Relaxed structures: I41/amd HfSiO4(100) on P43212 Y2Ge2O7(100)

2 cells of HfSiO4(100) on 1 of Y2Ge2O7(100), with [010] along [010]; the film is strained by +3.8% and +3.7% in the plane and −1.8% along its normal. The learned potential PET-MAD placed the film on the substrate, for up to three pairs of terminations. DFT then relaxed up to 6 Å on each side of the interface, with the rest of the substrate held and the rest of the film rigid, and the same atoms of each slab alone.

The interface (24 Ge, 24 Hf, 180 O, 24 Si and 24 Y atoms), relaxed in r2SCAN+rVV10:
276
Lattice="6.7994 0 0 0 12.379 0 0 0 53.76" pbc="T T F"
O 4.095 4.238 6.777
O 2.82 0.354 6.96
O 1.221 5.357 7.461
Ge 2.633 4.259 7.727
O 1.651 2.837 8.016
Y 5.716 4.999 7.992
Ge 2.457 1.242 8.304
O 3.617 7.754 8.416
Y 1.788 6.932 8.923
O 6.208 6.939 8.85
O 2.72 10.573 8.925
O 3.441 5.028 9.176
O 3.705 1.739 9.51
O 1.204 0.707 9.569
Ge 4.83 7.75 9.627
O 5.506 11.833 9.713
Ge 4.061 10.835 9.948
Y 5.859 1.573 9.963
O 6.214 3.999 9.972
Y 0.821 10.841 9.971
O 5.117 9.383 10.247
O 1.137 8.63 10.268
O 1.316 6.149 11.082
O 4.412 6.825 11.105
Ge 0.575 4.497 11.302
Y 4.114 4.566 11.318
O 2.058 3.616 11.422
O 3.151 11.497 11.363
Y 2.445 1.353 11.501
Ge 1.04 7.813 11.773
O 0.225 1.57 11.895
O 4.523 2.222 11.96
O 0.516 10.812 12.163
O 6.197 4.62 12.549
O 2.303 8.404 12.834
O 6.585 7.752 12.931
Ge 5.76 1.616 13.083
Y 4.401 7.608 13.25
O 4.652 9.835 13.378
Y 2.554 10.703 13.407
Ge 6.121 10.763 13.445
O 3.828 5.309 13.502
O 5.456 0 13.749
O 2.427 0.551 13.657
O 2.056 3.095 14.461
O 5.827 2.544 14.553
O 0.428 10.165 14.708
Ge 2.722 4.71 14.765
Y 5.954 4.771 14.803
O 1.252 5.638 14.832
Y 1.001 7.866 14.96
Ge 2.36 1.479 15.127
O 3.186 7.721 15.279
O 5.702 7.07 15.377
O 2.873 10.847 15.591
O 3.926 4.658 16.019
O 1.097 0.88 16.233
O 3.614 1.532 16.331
Ge 4.439 7.669 16.483
Y 5.798 1.676 16.65
Ge 4.078 10.9 16.845
Y 0.845 10.961 16.806
O 5.547 11.828 16.777
O 6.371 3.975 16.902
O 0.973 8.733 17.057
O 4.743 9.284 17.148
O 1.344 6.189 17.861
O 4.372 6.74 17.953
O 2.971 11.499 18.107
O 2.148 3.646 18.232
Y 4.245 4.513 18.203
Ge 0.678 4.574 18.165
Y 2.398 1.418 18.359
Ge 1.04 7.805 18.526
O 0.214 1.563 18.678
O 4.497 2.215 18.776
O 0.526 10.816 18.991
O 6.273 4.627 19.419
O 2.303 8.404 19.633
O 6.585 7.752 19.731
Ge 5.76 1.616 19.883
Y 4.401 7.608 20.05
O 4.652 9.835 20.177
Y 2.554 10.703 20.206
Ge 6.121 10.763 20.244
O 3.828 5.309 20.302
O 5.456 0 20.548
O 2.427 0.551 20.457
O 2.056 3.095 21.261
O 5.827 2.544 21.352
O 0.428 10.165 21.507
Ge 2.722 4.71 21.565
Y 5.954 4.771 21.603
O 1.252 5.638 21.632
Y 1.001 7.866 21.759
Ge 2.36 1.479 21.926
O 3.198 7.713 21.99
O 5.707 7.067 22.197
O 2.975 10.949 22.347
O 3.902 4.574 22.848
O 1.085 0.985 23.093
O 3.571 1.571 23.14
Ge 4.392 7.67 23.232
O 5.66 11.826 23.444
Y 5.726 1.677 23.544
Y 0.979 11.017 23.536
Ge 4.185 10.943 23.592
O 1.376 8.868 23.732
O 6.339 4.045 23.888
O 4.766 9.274 23.928
O 4.184 6.663 24.623
O 1.342 6.412 24.758
O 3.152 11.613 24.857
Y 2.146 1.439 25.129
Y 4.234 4.418 25.072
Ge 0.547 4.866 25.164
Ge 1.463 8.095 25.292
O 1.981 3.836 25.4
O 4.256 1.996 25.495
O 0.035 1.669 25.693
O 0.922 11.226 25.696
O 5.996 5.435 26.142
O 6.793 8.701 26.073
O 2.873 8.61 26.195
Y 4.973 7.586 26.475
O 5.278 11.892 26.644
Ge 5.444 1.508 26.787
Ge 6.536 10.55 26.841
Y 3.081 10.745 26.922
O 5.186 3.168 27.558
O 5.078 9.61 27.638
O 1.117 10.245 27.955
O 1.696 0.396 28.375
O 5.058 1.017 28.557
O 1.562 6.359 28.552
O 4.896 7.115 28.552
O 3.651 11.183 29.462
Si 1.619 1.514 29.551
O 0.391 2.621 29.581
O 2.823 2.637 29.555
Hf 4.992 2.999 29.568
Si 1.545 7.592 29.637
O 2.769 8.715 29.616
O 3.735 4.914 29.656
O 6.205 4.956 29.73
Si 4.95 6.003 29.732
Hf 4.974 9.022 29.709
Si 4.918 12.223 29.705
Hf 1.565 4.626 29.765
O 0.218 8.56 29.777
Hf 1.47 10.884 29.797
O 6.146 11.155 29.786
O 1.547 0.42 30.84
O 4.853 0.969 30.893
O 1.608 6.513 30.929
O 4.892 7.134 30.933
O 4.957 3.417 31.73
O 1.549 4.114 31.745
O 4.891 9.617 31.717
O 1.527 10.304 31.753
Hf 4.927 1.489 32.909
O 0.295 1.88 32.92
O 2.771 1.894 32.933
Si 1.528 2.967 32.933
Si 4.945 4.562 32.914
O 3.694 5.633 32.942
O 6.181 5.651 32.928
Hf 1.537 6.071 32.94
Hf 4.923 7.648 32.941
O 0.28 8.077 32.929
O 2.771 8.088 32.946
Si 1.52 9.15 32.941
Si 4.925 10.759 32.918
O 3.67 11.824 32.917
O 6.168 11.841 32.906
Hf 1.528 12.288 32.927
O 4.954 3.442 34.126
O 1.503 4.102 34.126
O 4.954 9.632 34.126
O 1.503 10.291 34.126
O 1.549 0.345 34.957
O 4.906 1.008 34.956
O 1.549 6.535 34.957
O 4.906 7.198 34.956
Si 1.523 1.482 36.151
O 0.269 2.55 36.154
O 2.754 2.565 36.151
Hf 4.923 2.978 36.152
Hf 1.533 4.568 36.152
O 3.704 4.977 36.152
O 6.189 4.995 36.154
Si 4.935 6.061 36.151
Si 1.523 7.672 36.151
O 0.269 8.739 36.154
O 2.754 8.755 36.151
Hf 4.923 9.168 36.152
Hf 1.533 10.758 36.152
O 3.704 11.167 36.152
O 6.189 11.184 36.154
Si 4.935 12.251 36.151
O 1.555 0.347 37.347
O 4.903 1.007 37.347
O 1.555 6.537 37.347
O 4.903 7.196 37.347
O 4.949 3.44 38.178
O 1.506 4.103 38.177
O 4.949 9.629 38.178
O 1.506 10.293 38.177
Hf 4.933 1.474 39.373
O 0.304 1.882 39.373
O 2.789 1.9 39.375
Si 1.535 2.967 39.372
Si 4.923 4.577 39.372
O 3.668 5.644 39.374
O 6.154 5.66 39.372
Hf 1.524 6.073 39.373
Hf 4.933 7.663 39.373
O 0.304 8.072 39.373
O 2.789 8.09 39.375
Si 1.535 9.156 39.372
Si 4.923 10.767 39.372
O 3.668 11.834 39.374
O 6.154 11.849 39.372
Hf 1.524 12.262 39.373
O 4.954 3.442 40.568
O 1.503 4.102 40.568
O 4.954 9.632 40.568
O 1.503 10.291 40.568
O 1.549 0.345 41.399
O 4.906 1.008 41.398
O 1.549 6.535 41.399
O 4.906 7.198 41.398
Si 1.531 1.47 42.602
O 0.282 2.541 42.599
O 2.768 2.553 42.598
Hf 4.927 3 42.599
Hf 1.529 4.545 42.6
O 3.687 4.992 42.599
O 6.173 5.002 42.598
Si 4.925 6.074 42.602
Si 1.531 7.659 42.602
O 0.282 8.73 42.599
O 2.768 8.743 42.598
Hf 4.927 9.189 42.599
Hf 1.529 10.735 42.6
O 3.687 11.181 42.599
O 6.173 11.192 42.598
Si 4.925 12.264 42.602
O 1.529 0.304 43.79
O 4.924 1.051 43.79
O 1.529 6.493 43.79
O 4.924 7.24 43.79
O 4.927 3.495 44.61
O 1.526 4.048 44.61
O 4.927 9.685 44.61
O 1.526 10.238 44.61
Hf 4.929 1.603 45.784
Hf 1.527 5.946 45.785
Hf 4.929 7.793 45.784
Hf 1.527 12.135 45.785
O 0.309 1.851 45.948
O 2.753 1.855 45.945
Si 1.529 2.986 45.94
Si 4.928 4.559 45.94
O 3.703 5.688 45.946
O 6.149 5.691 45.945
O 0.309 8.041 45.948
O 2.753 8.044 45.945
Si 1.529 9.175 45.94
Si 4.928 10.749 45.94
O 3.703 11.877 45.946
O 6.149 11.88 45.945
O 4.93 3.306 46.97
O 1.528 4.239 46.969
O 4.93 9.495 46.97
O 1.528 10.428 46.969

The strained slab of I41/amd HfSiO4(100) alone (24 Hf, 96 O and 24 Si atoms), relaxed in r2SCAN+rVV10:
144
Lattice="6.7994 0 0 0 12.379 0 0 0 32" pbc="T T F"
O 1.531 0.199 6.804
O 4.931 1.151 6.804
O 1.53 6.388 6.804
O 4.931 7.34 6.803
Si 1.532 1.458 7.831
O 0.312 2.593 7.824
O 2.751 2.594 7.822
O 3.71 4.946 7.823
O 6.149 4.946 7.824
Si 4.929 6.081 7.831
Si 1.531 7.647 7.83
O 0.311 8.782 7.824
O 2.75 8.783 7.822
O 3.711 11.135 7.822
O 6.15 11.136 7.825
Si 4.93 12.27 7.831
Hf 4.931 2.858 7.978
Hf 1.531 4.681 7.978
Hf 4.93 9.047 7.978
Hf 1.531 10.87 7.978
O 1.534 0.4 9.158
O 4.927 0.95 9.158
O 1.534 6.59 9.158
O 4.927 7.139 9.158
O 4.933 3.396 9.973
O 1.528 4.144 9.973
O 4.932 9.585 9.973
O 1.528 10.333 9.973
Hf 4.931 1.453 11.168
O 0.287 1.897 11.161
O 2.778 1.91 11.164
Si 1.527 2.977 11.16
Si 4.934 4.563 11.159
O 3.683 5.63 11.163
O 6.173 5.644 11.161
Hf 1.53 6.087 11.168
Hf 4.931 7.642 11.168
O 0.287 8.086 11.161
O 2.778 8.099 11.164
Si 1.527 9.166 11.16
Si 4.934 10.753 11.159
O 3.683 11.819 11.163
O 6.173 11.833 11.16
Hf 1.53 12.276 11.168
O 4.957 3.44 12.363
O 1.505 4.1 12.364
O 4.957 9.63 12.363
O 1.505 10.289 12.364
O 1.551 0.343 13.195
O 4.908 1.007 13.194
O 1.551 6.533 13.195
O 4.908 7.196 13.194
Si 1.525 1.481 14.389
O 0.271 2.548 14.391
O 2.756 2.563 14.389
Hf 4.926 2.976 14.39
Hf 1.536 4.567 14.39
O 3.706 4.975 14.39
O 6.191 4.993 14.391
Si 4.937 6.06 14.389
Si 1.525 7.67 14.389
O 0.271 8.738 14.391
O 2.756 8.753 14.389
Hf 4.926 9.166 14.39
Hf 1.536 10.756 14.39
O 3.706 11.165 14.39
O 6.191 11.183 14.391
Si 4.937 12.249 14.389
O 1.557 0.346 15.584
O 4.905 1.005 15.585
O 1.557 6.535 15.584
O 4.905 7.195 15.585
O 4.951 3.438 16.416
O 1.508 4.101 16.415
O 4.951 9.628 16.416
O 1.508 10.291 16.415
Hf 4.935 1.472 17.611
O 0.306 1.881 17.611
O 2.791 1.899 17.612
Si 1.537 2.965 17.61
Si 4.925 4.575 17.61
O 3.67 5.643 17.612
O 6.156 5.658 17.61
Hf 1.526 6.071 17.611
Hf 4.935 7.661 17.611
O 0.306 8.07 17.611
O 2.791 8.088 17.612
Si 1.537 9.154 17.61
Si 4.925 10.765 17.61
O 3.67 11.832 17.612
O 6.156 11.848 17.61
Hf 1.526 12.261 17.611
O 4.957 3.44 18.805
O 1.505 4.1 18.806
O 4.957 9.63 18.805
O 1.505 10.289 18.806
O 1.551 0.343 19.637
O 4.908 1.007 19.636
O 1.551 6.533 19.637
O 4.908 7.196 19.636
Si 1.533 1.468 20.84
O 0.285 2.539 20.837
O 2.77 2.551 20.836
Hf 4.929 2.998 20.837
Hf 1.531 4.544 20.838
O 3.689 4.99 20.837
O 6.175 5 20.836
Si 4.927 6.073 20.84
Si 1.533 7.658 20.84
O 0.285 8.729 20.837
O 2.77 8.741 20.836
Hf 4.929 9.188 20.837
Hf 1.531 10.733 20.838
O 3.689 11.179 20.837
O 6.175 11.19 20.836
Si 4.927 12.262 20.84
O 1.531 0.302 22.028
O 4.926 1.049 22.028
O 1.531 6.492 22.028
O 4.926 7.239 22.028
O 4.929 3.493 22.848
O 1.528 4.046 22.848
O 4.929 9.683 22.848
O 1.528 10.236 22.848
Hf 4.931 1.601 24.021
Hf 1.529 5.944 24.023
Hf 4.931 7.791 24.021
Hf 1.529 12.134 24.023
O 0.311 1.85 24.186
O 2.756 1.853 24.183
Si 1.532 2.984 24.178
Si 4.93 4.557 24.177
O 3.705 5.686 24.183
O 6.151 5.689 24.182
O 0.311 8.039 24.186
O 2.756 8.043 24.183
Si 1.532 9.174 24.178
Si 4.93 10.747 24.177
O 3.705 11.876 24.183
O 6.151 11.879 24.182
O 4.932 3.304 25.208
O 1.531 4.237 25.207
O 4.932 9.494 25.208
O 1.531 10.427 25.207
